Relaxed structures from a DFT study of Gd on Al's site in GaAlAs2 (P-4m2)

They can include metastable forms and reference structures, such as a clean host or a free molecule. Learned potentials proposed many of the starting structures, and made any amorphous part.

A periodic cell (Al11As24Ga12Gd, charge +2), relaxed in DD-RSH-CAM:
48
Lattice="-4.0142 -8.0284 -5.6691 4.0142 -8.0284 5.6691 -8.0284 4.0142 5.6691" pbc="T T T"
Al -6.037 -6.003 -2.898
Gd -2.005 -6.002 -2.154
As -6.02 -8.014 -1.481
As -1.998 -12.153 -1.411
As -6.062 -4.022 -1.442
As -2.025 -8.595 -1.229
As -2.018 -3.418 -1.195
Ga -4.098 -8.109 0.025
Ga -8.047 -3.979 0.017
Ga -4.109 -3.932 0.026
As -0.03 -6.031 1.327
As -0.025 -10.09 1.435
As -7.973 -6.044 1.368
As -3.979 -6.022 1.358
As 0.017 -1.942 1.429
As 0.039 -14.048 1.49
As -4.039 -10.105 1.463
As -8.086 -1.995 1.466
As -4.013 -1.942 1.467
Al -9.985 -6.214 2.699
Al -6.06 -10.042 2.839
Al -2.025 -10.028 2.845
Al -5.994 -6.043 2.796
Al -1.996 -6.033 2.793
Al -6.056 -2.002 2.801
Al -1.982 -2.005 2.822
As -6.02 -12.04 4.245
As -6.011 -8.033 4.223
As -2.019 -8.013 4.221
As -5.999 -4.026 4.183
As -1.998 -4.024 4.183
As -6.021 0.008 4.206
As 2 -7.932 4.26
Ga -0.028 -8.008 5.646
Ga -7.963 -4.098 5.648
Ga -3.993 -4.019 5.607
Ga -0.021 -4.03 5.634
Ga -4.002 -0.006 5.612
Ga -8.005 -11.982 5.661
Ga -7.995 -8.079 5.658
Ga -4.02 -8.056 5.664
Ga -7.962 0.08 5.677
As -3.984 -6.01 7.036
As -3.999 -2.014 7.031
As -0.04 -6.013 7.089
Al -5.998 -5.834 8.36
Al -6.016 -2.013 8.382
Al -2.029 -6.003 8.497

A periodic cell (Al11As24Ga12Gd, charge -2), relaxed in DD-RSH-CAM:
48
Lattice="-4.0142 -8.0284 -5.6691 4.0142 -8.0284 5.6691 -8.0284 4.0142 5.6691" pbc="T T T"
Gd -2.373 -5.88 -3.082
Al -6.084 -6.029 -2.876
Al -2.068 -9.99 -2.844
As -2.065 -12.036 -1.52
As -5.908 -4.035 -1.479
As -2.043 -8.094 -1.352
As -6.005 -8.008 -1.403
As -1.963 -3.826 -1.278
Ga -0.109 -12.034 -0.062
Ga -7.932 -4.009 -0.111
Ga -8.03 -8.017 0.014
Ga -0.028 -8.049 0.023
Ga -4.004 -8.055 0.072
Ga -3.979 -3.956 0.062
Ga -10.979 -4.05 0.736
As -0.596 -14.176 0.933
As -7.913 -2.001 1.296
As -0.01 -10.078 1.398
As -8.055 -5.985 1.407
As -4.033 -6.003 1.447
As 0.011 -6.039 1.432
As -4.053 -10.067 1.468
As -0.052 -2.084 1.466
As -4.012 -1.942 1.455
Al -6.067 -10.048 2.843
Al -2.001 -10.037 2.816
Al -6.056 -6.024 2.836
Al -2 -6.005 2.822
Al -6.024 -1.992 2.822
Al 1.932 -9.931 2.897
Al 1.974 -6.12 2.9
Al -2.016 -1.994 2.869
As -5.96 -12.074 4.155
As -6.052 -8.037 4.248
As -1.956 -8.014 4.204
As -6.049 -4.01 4.235
As -6.027 0.004 4.238
As 2.21 -8.041 4.328
As -2.036 -4.014 4.261
Ga -3.966 -8.011 5.612
Ga 0.126 -8.02 5.578
Ga -4.044 -4.026 5.693
Ga 0.001 -4.032 5.674
Ga -7.991 -0.015 5.715
As -0.087 -6.055 7.082
As -4.105 -6.048 7.099
As -4.061 -2.004 7.103
Al -2.077 -6.039 8.462

A periodic cell (Al11As24Ga12Gd, charge -4, net moment 2 μB), relaxed in DD-RSH-CAM:
48
Lattice="-4.0142 -8.0284 -5.6691 4.0142 -8.0284 5.6691 -8.0284 4.0142 5.6691" pbc="T T T"
Gd -2.723 -5.836 -3.203
Al -2.056 -9.966 -2.831
Al -5.961 -6.047 -2.788
As -1.994 -12.006 -1.503
As -6.017 -8.046 -1.359
As -2.009 -7.984 -1.45
As -5.911 -3.999 -1.444
As -1.92 -3.914 -1.348
Ga -3.938 -12.092 0.035
Ga -0.057 -8.051 0.007
Ga -8.034 -8.027 0.049
Ga -3.945 -8.044 0.016
Ga -3.91 -3.953 0.023
Ga -7.929 -3.932 -0.039
Ga 0.028 -4.027 0.059
As -0.827 -14.214 0.73
Ga -11.081 -4.003 0.676
As -4.035 -10.059 1.444
As -0.02 -10.069 1.399
As -8.046 -5.972 1.418
As -4.006 -5.998 1.412
As 0.019 -6.046 1.433
As -0.048 -2.071 1.469
As -8.066 -1.996 1.465
As -4.022 -1.945 1.462
Al -6.035 -10.046 2.841
Al -2.005 -10.032 2.826
Al -6.015 -6.02 2.815
Al -1.994 -6.016 2.831
Al -6.047 -1.979 2.82
Al 1.937 -10.011 2.867
Al 1.969 -6.098 2.926
Al -2.023 -1.995 2.878
As -5.928 -12.076 4.159
As -5.994 -8.022 4.22
As -1.973 -8.024 4.228
As -6.035 -4.009 4.236
As 2.135 -8.09 4.266
As -1.986 -4.017 4.27
As -6.022 0.007 4.257
Ga -8.023 -8.033 5.642
Ga 0.106 -8.015 5.602
Ga -3.969 -8.071 5.686
Ga -4.014 -4.026 5.691
As -0.021 -6.077 7.137
As -4.079 -6.046 7.098
As -4.063 -2.016 7.133
Al -2.042 -6.048 8.465

A periodic cell (Al11As24Ga12Gd, charge -3, net moment 1 μB), relaxed in DD-RSH-CAM:
48
Lattice="-4.0142 -8.0284 -5.6691 4.0142 -8.0284 5.6691 -8.0284 4.0142 5.6691" pbc="T T T"
Gd -2.521 -5.838 -3.157
Al -6.074 -6.025 -2.872
Al -2.062 -9.98 -2.818
As -2.013 -12.023 -1.495
As -5.87 -4.023 -1.473
As -6.005 -8.004 -1.396
As -2.019 -8.016 -1.404
As -1.944 -3.891 -1.283
Ga -7.907 -3.992 -0.096
Ga -3.973 -12.067 0.015
Ga -0.04 -12.053 -0.012
Ga -0.048 -8.051 0.026
Ga -8.029 -8.018 0.028
Ga -3.97 -8.044 0.048
Ga -3.929 -3.953 0.092
Ga 0.048 -4.027 0.069
Ga -10.987 -4.029 0.746
As -0.704 -14.232 0.843
As -7.99 -2.011 1.346
As -0.013 -10.078 1.407
As -8.066 -5.982 1.41
As 0.024 -6.042 1.434
As -4.04 -10.052 1.45
As -4.031 -6.013 1.457
As -0.04 -2.069 1.476
As -4.035 -1.927 1.466
Al -6.048 -10.043 2.831
Al -1.997 -10.029 2.817
Al -6.058 -6.034 2.831
Al -1.989 -6.001 2.819
Al -6.059 -1.985 2.821
Al 1.932 -10.007 2.886
Al 1.982 -6.103 2.908
Al -2.017 -1.984 2.864
As -5.942 -12.068 4.159
As -6.029 -8.04 4.235
As -1.971 -8.01 4.202
As -6.053 -4.01 4.232
As -6.029 0.007 4.247
As 2.164 -8.074 4.28
As -2.008 -4.007 4.255
Ga -3.971 -8.042 5.644
Ga 0.107 -8.016 5.577
Ga -4.028 -4.028 5.683
As -4.107 -6.051 7.089
As -0.093 -6.062 7.098
As -4.057 -2.011 7.103
Al -2.088 -6.039 8.467

A periodic cell (Al11As24Ga12Gd, charge -1, net moment 1 μB), relaxed in DD-RSH-CAM:
48
Lattice="-4.0142 -8.0284 -5.6691 4.0142 -8.0284 5.6691 -8.0284 4.0142 5.6691" pbc="T T T"
Al -6.088 -6.044 -2.888
Gd -2.115 -5.942 -2.815
As -2.059 -12.03 -1.497
As -5.977 -4.048 -1.484
As -6.005 -8.02 -1.434
As -1.971 -8.196 -1.269
As -1.982 -3.743 -1.208
Ga -0.061 -12.025 -0.086
Ga -7.969 -4.045 -0.044
Ga -4.019 -8.068 0.055
Ga -4.045 -3.965 0.074
Ga 0.058 -3.946 0.084
As -0.276 -14.071 1.199
As -7.879 -2.017 1.298
As -0.003 -10.106 1.443
As -8.018 -6.026 1.418
As -4.011 -6.018 1.429
As 0.019 -6.011 1.403
As -4.051 -10.073 1.464
As -4.012 -1.962 1.477
As 0.032 -1.939 1.467
Al -6.051 -10.06 2.84
Al -2.01 -10.053 2.82
Al -10.008 -6 2.834
Al -6.013 -6.025 2.823
Al -1.978 -5.997 2.798
Al -6.013 -1.995 2.842
Al -1.981 -1.998 2.837
As -6.021 -12.064 4.229
As -6.035 -8.036 4.216
As -1.983 -8.012 4.171
As 1.968 -8.019 4.155
As -6.015 -4.019 4.224
As -2.001 -4.01 4.221
As -6.035 0.015 4.241
Ga -3.98 -8.032 5.608
Ga 0.004 -8.031 5.65
Ga -7.963 -4.064 5.732
Ga -4.003 -4.028 5.661
Ga -0.005 -4.021 5.673
Ga -4.008 0.002 5.659
As -4.046 -6.047 7.066
As -0.078 -6.034 7.082
As -4.02 -2.011 7.073
Al -6.03 -6.019 8.483
Al -2.059 -6.022 8.484
Al -6.019 -1.991 8.473
Ga -4.058 -4.061 11.246
